Relaxed structures from a DFT study of Bi in place of Pb at the 180° domain wall on (100) in tetragonal PbTiO3

They can include metastable forms and reference structures, such as a clean host or a free molecule. Learned potentials proposed many of the starting structures, and made any amorphous part.

The defect with the wall at one place (BiO108Pb35Ti36, charge +1), relaxed in r2SCAN+rVV10:
180
Lattice="8.2658 0 0 0 7.8106 0 0.0004 0.0001 35.1343" pbc="T T T"
Pb 4.098 0.192 0.003
Pb 8.235 0.192 0.001
O 2.035 1.87 0.002
O 6.168 1.871 0.002
Pb 4.099 4.097 0.002
Pb 8.235 4.098 0.001
O 2.034 5.776 0.001
O 6.168 5.775 0.002
O 0.073 1.922 1.925
O 4.207 1.922 1.923
Ti 1.885 2.007 1.944
Ti 6.018 2.007 1.941
O 0.074 5.827 1.925
O 4.207 5.828 1.923
Ti 1.885 5.912 1.944
Ti 6.018 5.912 1.942
O 2.145 3.881 1.967
O 6.278 3.881 1.97
O 2.145 7.787 1.967
O 6.279 7.786 1.968
Pb 3.769 0.029 3.896
Pb 7.904 0.029 3.895
O 2.184 1.927 3.909
O 6.317 1.926 3.91
Pb 3.769 3.934 3.896
Pb 7.904 3.935 3.894
O 2.184 5.832 3.909
O 6.317 5.834 3.91
Ti 1.867 1.95 5.85
Ti 6 1.951 5.845
Ti 1.867 5.856 5.85
Ti 6 5.856 5.845
O 0.095 1.937 5.859
O 4.23 1.937 5.857
O 2.19 3.892 5.864
O 6.324 3.892 5.866
O 0.095 5.843 5.859
O 4.23 5.843 5.857
O 2.189 7.797 5.864
O 6.325 7.797 5.871
O 2.191 1.938 7.813
O 6.327 1.941 7.817
Pb 3.774 3.9 7.794
Pb 7.913 3.9 7.788
O 2.191 5.842 7.813
O 6.327 5.839 7.817
Pb 3.774 7.805 7.792
Pb 7.912 7.805 7.789
Ti 6.007 1.939 9.744
Ti 6.007 5.851 9.743
O 0.105 1.946 9.78
Ti 1.879 1.941 9.756
O 4.239 1.938 9.765
O 2.194 3.891 9.773
O 6.338 3.892 9.79
O 0.106 5.836 9.78
Ti 1.879 5.849 9.756
O 4.239 5.845 9.764
O 2.193 7.797 9.77
O 6.336 7.797 9.774
O 2.198 1.937 11.718
O 6.339 1.927 11.731
Pb 3.766 3.895 11.703
Pb 7.951 3.896 11.656
O 2.199 5.843 11.718
O 6.339 5.854 11.731
Pb 3.774 7.8 11.705
Pb 7.946 7.8 11.692
Ti 6.021 1.971 13.628
Ti 6.02 5.814 13.629
O 0.11 1.922 13.69
Ti 1.878 1.935 13.673
O 4.259 1.932 13.669
O 2.2 3.89 13.672
O 6.331 3.891 13.723
O 4.258 5.848 13.669
O 0.111 5.858 13.688
Ti 1.879 5.853 13.673
O 2.208 7.795 13.668
O 6.402 7.796 13.735
O 2.21 1.936 15.617
O 6.402 1.853 15.617
Pb 3.767 3.895 15.624
Pb 7.971 3.898 15.624
O 2.209 5.838 15.618
O 6.405 5.925 15.616
Pb 3.773 7.803 15.623
Bi 7.69 7.801 15.624
O 0.102 1.916 17.546
O 6.323 3.891 17.507
O 0.103 5.855 17.548
O 6.395 7.794 17.494
Ti 1.871 1.941 17.569
O 4.251 1.928 17.569
Ti 6.015 1.978 17.614
O 2.192 3.887 17.559
O 4.25 5.845 17.57
Ti 6.014 5.818 17.614
Ti 1.873 5.86 17.57
O 2.202 7.794 17.563
Pb 3.765 0.027 19.541
O 2.183 1.92 19.515
O 6.321 1.908 19.501
Pb 3.755 3.929 19.545
O 2.183 5.828 19.515
O 6.323 5.84 19.502
Pb 7.935 0.032 19.559
Pb 7.943 3.943 19.602
O 2.13 3.876 21.446
O 6.271 3.875 21.423
O 6.271 7.781 21.448
O 0.068 1.923 21.477
O 4.2 1.916 21.496
Ti 1.883 1.999 21.488
Ti 6.012 1.999 21.503
O 0.068 5.809 21.475
O 4.199 5.824 21.498
Ti 1.885 5.907 21.489
Ti 6.011 5.911 21.504
O 2.129 7.782 21.452
O 2.003 1.871 23.424
O 6.144 1.88 23.419
O 2.002 5.774 23.424
O 6.145 5.768 23.419
Pb 0.009 0.186 23.471
Pb 4.123 0.185 23.455
Pb 0.011 4.09 23.471
Pb 4.127 4.09 23.457
O 3.986 1.926 25.336
O 8.117 1.923 25.338
O 3.985 5.83 25.335
O 8.117 5.831 25.339
Ti 2.177 2.009 25.381
Ti 6.306 2.01 25.381
O 1.906 3.883 25.377
O 6.041 3.883 25.381
Ti 2.176 5.914 25.38
Ti 6.307 5.915 25.381
O 1.906 7.789 25.375
O 6.042 7.788 25.371
O 1.88 1.927 27.326
O 6.013 1.925 27.325
Pb 4.429 3.942 27.35
O 1.881 5.834 27.326
O 6.012 5.836 27.325
Pb 0.295 0.037 27.351
Pb 4.43 0.036 27.35
Pb 0.296 3.942 27.351
O 3.976 1.936 29.276
O 8.108 1.936 29.276
Ti 2.203 1.962 29.288
Ti 6.336 1.962 29.288
O 1.88 3.893 29.274
O 6.013 3.893 29.272
O 3.976 5.842 29.277
O 8.108 5.842 29.276
Ti 2.204 5.868 29.288
Ti 6.336 5.868 29.289
O 1.88 7.798 29.274
O 6.012 7.798 29.275
Pb 0.301 0.036 31.243
Pb 4.434 0.037 31.243
O 1.886 1.927 31.229
O 6.019 1.928 31.229
Pb 0.301 3.942 31.243
Pb 4.434 3.942 31.244
O 1.886 5.832 31.229
O 6.019 5.832 31.229
O 3.996 1.923 33.213
O 8.129 1.922 33.213
Ti 2.185 2.009 33.194
Ti 6.317 2.009 33.194
O 1.924 3.882 33.171
O 6.058 3.882 33.17
O 3.996 5.827 33.213
O 8.129 5.828 33.214
Ti 2.185 5.914 33.194
Ti 6.317 5.914 33.195
O 1.924 7.787 33.17
O 6.058 7.787 33.17
